Relaxed surfaces of SiCoCu10 (I4/mmm)

Miller indices refer to the conventional cell with roughly a = 2.6 Å, c = 81.4 Å. A slab's termination, or an adsorbate's site, needn't be the most stable one. Unless it was free, the lattice is the bulk crystal's, which may come from another functional.

A (001) slab (4 Co, 40 Cu and 4 Si atoms), relaxed in r2SCAN:
48
Lattice="2.608 0 0 0 5.2161 0 0 0 52.4476" pbc="T T F"
Si 2.603 2.391 6.86
Si 2.603 0.136 7.131
Co 1.299 3.812 8.031
Co 1.299 1.332 8.574
Cu 2.603 5.115 10.019
Cu 2.603 2.708 10.062
Cu 1.299 1.297 11.652
Cu 1.299 3.926 11.784
Cu 2.603 0.03 13.427
Cu 2.603 2.585 13.415
Cu 1.299 1.31 15.135
Cu 1.299 3.912 15.112
Cu 2.603 2.614 16.829
Cu 2.603 5.215 16.825
Cu 1.299 1.305 18.531
Cu 1.299 3.915 18.531
Cu 2.603 0.001 20.235
Cu 2.603 2.61 20.234
Cu 1.299 1.305 21.938
Cu 1.299 3.913 21.938
Cu 2.603 0 23.644
Cu 2.603 2.609 23.641
Cu 1.299 1.305 25.345
Cu 1.299 3.911 25.347
Cu 2.603 0.001 27.048
Cu 2.603 2.607 27.05
Cu 1.299 1.303 28.754
Cu 1.299 3.912 28.751
Cu 2.603 2.608 30.457
Cu 2.603 5.215 30.456
Cu 1.299 1.303 32.16
Cu 1.299 3.911 32.161
Cu 2.603 2.606 33.864
Cu 2.603 5.215 33.864
Cu 1.299 1.298 35.568
Cu 1.299 3.914 35.567
Cu 2.603 2.608 37.259
Cu 2.603 5.212 37.283
Cu 1.299 1.329 38.968
Cu 1.299 3.883 38.979
Cu 2.603 0.008 40.61
Cu 2.603 2.594 40.742
Cu 1.299 4.004 42.332
Cu 1.299 1.196 42.376
Co 2.603 2.628 43.82
Co 2.603 5.109 44.363
Si 1.299 1.432 45.266
Si 1.299 3.687 45.532

A (001) slab with Cu12 beyond the crystal's formula (2 Co, 32 Cu and 2 Si atoms), relaxed in r2SCAN:
36
Lattice="2.608 0 0 0 2.608 0 0 0 73.5591" pbc="T T F"
Cu 0 0 7.079
Cu 1.304 1.304 8.724
Cu 0 0 10.44
Cu 1.304 1.304 12.145
Cu 0 0 13.847
Cu 1.304 1.304 15.551
Cu 0 0 17.254
Cu 1.304 1.304 18.961
Cu 0 0 20.668
Cu 1.304 1.304 22.373
Cu 0 0 24.077
Cu 1.304 1.304 25.784
Cu 0 0 27.49
Cu 1.304 1.304 29.199
Cu 0 0 30.903
Cu 1.304 1.304 32.582
Co 0 0 34.311
Si 1.304 1.304 35.594
Si 1.304 1.304 37.965
Co 0 0 39.248
Cu 1.304 1.304 40.977
Cu 0 0 42.656
Cu 1.304 1.304 44.36
Cu 0 0 46.069
Cu 1.304 1.304 47.775
Cu 0 0 49.482
Cu 1.304 1.304 51.186
Cu 0 0 52.891
Cu 1.304 1.304 54.598
Cu 0 0 56.305
Cu 1.304 1.304 58.009
Cu 0 0 59.712
Cu 1.304 1.304 61.414
Cu 0 0 63.119
Cu 1.304 1.304 64.835
Cu 0 0 66.481

A (001) slab with Cu14 beyond the crystal's formula (2 Co, 34 Cu and 2 Si atoms), relaxed in r2SCAN:
38
Lattice="2.608 0 0 0 2.608 0 0 0 76.9639" pbc="T T F"
Cu 0 0 7.087
Cu 1.304 1.304 8.733
Cu 0 0 10.451
Cu 1.304 1.304 12.156
Cu 0 0 13.858
Cu 1.304 1.304 15.562
Cu 0 0 17.267
Cu 1.304 1.304 18.972
Cu 0 0 20.678
Cu 1.304 1.304 22.383
Cu 0 0 24.086
Cu 1.304 1.304 25.793
Cu 0 0 27.498
Cu 1.304 1.304 29.203
Cu 0 0 30.909
Cu 1.304 1.304 32.613
Cu 0 0 34.289
Co 1.304 1.304 36.016
Si 0 0 37.298
Si 0 0 39.666
Co 1.304 1.304 40.948
Cu 0 0 42.675
Cu 1.304 1.304 44.351
Cu 0 0 46.055
Cu 1.304 1.304 47.761
Cu 0 0 49.466
Cu 1.304 1.304 51.171
Cu 0 0 52.878
Cu 1.304 1.304 54.581
Cu 0 0 56.286
Cu 1.304 1.304 57.992
Cu 0 0 59.697
Cu 1.304 1.304 61.402
Cu 0 0 63.106
Cu 1.304 1.304 64.808
Cu 0 0 66.513
Cu 1.304 1.304 68.231
Cu 0 0 69.877

A (001) slab with Cu16 beyond the crystal's formula (2 Co, 36 Cu and 2 Si atoms), relaxed in r2SCAN:
40
Lattice="2.608 0 0 0 2.608 0 0 0 80.371" pbc="T T F"
Cu 0 0 7.138
Cu 1.304 1.304 8.782
Cu 0 0 10.497
Cu 1.304 1.304 12.2
Cu 0 0 13.901
Cu 1.304 1.304 15.603
Cu 0 0 17.305
Cu 1.304 1.304 19.008
Cu 0 0 20.711
Cu 1.304 1.304 22.412
Cu 0 0 24.114
Cu 1.304 1.304 25.818
Cu 0 0 27.52
Cu 1.304 1.304 29.222
Cu 0 0 30.923
Cu 1.304 1.304 32.627
Cu 0 0 34.326
Cu 1.304 1.304 35.999
Co 0 0 37.721
Si 1.304 1.304 39.002
Si 1.304 1.304 41.369
Co 0 0 42.65
Cu 1.304 1.304 44.372
Cu 0 0 46.045
Cu 1.304 1.304 47.744
Cu 0 0 49.448
Cu 1.304 1.304 51.149
Cu 0 0 52.851
Cu 1.304 1.304 54.553
Cu 0 0 56.257
Cu 1.304 1.304 57.959
Cu 0 0 59.66
Cu 1.304 1.304 61.363
Cu 0 0 63.066
Cu 1.304 1.304 64.768
Cu 0 0 66.47
Cu 1.304 1.304 68.171
Cu 0 0 69.874
Cu 1.304 1.304 71.589
Cu 0 0 73.233

A (001) slab with Cu18 beyond the crystal's formula (2 Co, 38 Cu and 2 Si atoms), relaxed in r2SCAN:
42
Lattice="2.608 0 0 0 2.608 0 0 0 83.7711" pbc="T T F"
Cu 0 0 7.131
Cu 1.304 1.304 8.775
Cu 0 0 10.491
Cu 1.304 1.304 12.195
Cu 0 0 13.897
Cu 1.304 1.304 15.599
Cu 0 0 17.302
Cu 1.304 1.304 19.005
Cu 0 0 20.708
Cu 1.304 1.304 22.408
Cu 0 0 24.11
Cu 1.304 1.304 25.814
Cu 0 0 27.517
Cu 1.304 1.304 29.219
Cu 0 0 30.921
Cu 1.304 1.304 32.623
Cu 0 0 34.326
Cu 1.304 1.304 36.025
Cu 0 0 37.697
Co 1.304 1.304 39.421
Si 0 0 40.702
Si 0 0 43.069
Co 1.304 1.304 44.35
Cu 0 0 46.074
Cu 1.304 1.304 47.746
Cu 0 0 49.446
Cu 1.304 1.304 51.149
Cu 0 0 52.85
Cu 1.304 1.304 54.552
Cu 0 0 56.254
Cu 1.304 1.304 57.957
Cu 0 0 59.662
Cu 1.304 1.304 61.363
Cu 0 0 63.064
Cu 1.304 1.304 64.766
Cu 0 0 66.47
Cu 1.304 1.304 68.172
Cu 0 0 69.875
Cu 1.304 1.304 71.576
Cu 0 0 73.28
Cu 1.304 1.304 74.996
Cu 0 0 76.641

A (001) slab with Cu20 beyond the crystal's formula (2 Co, 40 Cu and 2 Si atoms), relaxed in r2SCAN:
44
Lattice="2.608 0 0 0 2.608 0 0 0 87.1159" pbc="T T F"
Cu 0 0 7.062
Cu 1.304 1.304 8.708
Cu 0 0 10.426
Cu 1.304 1.304 12.134
Cu 0 0 13.838
Cu 1.304 1.304 15.542
Cu 0 0 17.247
Cu 1.304 1.304 18.952
Cu 0 0 20.657
Cu 1.304 1.304 22.36
Cu 0 0 24.062
Cu 1.304 1.304 25.768
Cu 0 0 27.472
Cu 1.304 1.304 29.177
Cu 0 0 30.88
Cu 1.304 1.304 32.584
Cu 0 0 34.287
Cu 1.304 1.304 35.992
Cu 0 0 37.693
Cu 1.304 1.304 39.367
Co 0 0 41.093
Si 1.304 1.304 42.374
Si 1.304 1.304 44.742
Co 0 0 46.023
Cu 1.304 1.304 47.748
Cu 0 0 49.423
Cu 1.304 1.304 51.124
Cu 0 0 52.829
Cu 1.304 1.304 54.532
Cu 0 0 56.236
Cu 1.304 1.304 57.939
Cu 0 0 59.643
Cu 1.304 1.304 61.348
Cu 0 0 63.054
Cu 1.304 1.304 64.756
Cu 0 0 66.459
Cu 1.304 1.304 68.163
Cu 0 0 69.869
Cu 1.304 1.304 71.574
Cu 0 0 73.278
Cu 1.304 1.304 74.982
Cu 0 0 76.69
Cu 1.304 1.304 78.408
Cu 0 0 80.054
